Relaxed crystal structures

TaMo4Si3 (I4/mcm), relaxed in r2SCAN:
{"group": "I4/mcm", "cell": {"a": 9.668, "c": 4.983}, "sites": [["Ta", "4b", 0, 0.5, 0.25], ["Mo", "16k", 0.0718, 0.2235, 0], ["Si", "4a", 0, 0, 0.25], ["Si", "8h", 0.1722, 0.6722, 0]]}
